Relaxed crystal structures

In2ZrBr6 (I4/m), relaxed in r2SCAN+rVV10:
{"group": "I4/m", "cell": {"a": 7.203, "c": 10.899}, "sites": [["In", "4d", 0, 0.5, 0.25], ["Zr", "2a", 0, 0, 0], ["Br", "4e", 0, 0, 0.2422], ["Br", "8h", 0.1939, 0.3076, 0]]}

Tl2TiBr6 (I4/m), relaxed in r2SCAN+rVV10:
{"group": "I4/m", "cell": {"a": 7.088, "c": 10.648}, "sites": [["Tl", "4d", 0, 0.5, 0.25], ["Ti", "2a", 0, 0, 0], ["Br", "4e", 0, 0, 0.2373], ["Br", "8h", 0.2036, 0.2878, 0]]}

In2TiBr6 (I4/m), relaxed in r2SCAN+rVV10:
{"group": "I4/m", "cell": {"a": 7.026, "c": 10.704}, "sites": [["In", "4d", 0, 0.5, 0.25], ["Ti", "2a", 0, 0, 0], ["Br", "4e", 0, 0, 0.2363], ["Br", "8h", 0.1937, 0.2982, 0]]}

Ga2ZrBr6 (P-3), relaxed in r2SCAN+rVV10:
{"group": "P-3", "cell": {"a": 7.298, "c": 6.067}, "sites": [["Ga", "2d", "1/3", "2/3", 0.0839], ["Zr", "1a", 0, 0, 0], ["Br", "6g", 0.3291, 0.0772, 0.2456]]}

In2ZrBr6 (P-3), relaxed in r2SCAN+rVV10:
{"group": "P-3", "cell": {"a": 7.411, "c": 6.027}, "sites": [["In", "2d", "1/3", "2/3", 0.1618], ["Zr", "1a", 0, 0, 0], ["Br", "6g", 0.3338, 0.1132, 0.2449]]}
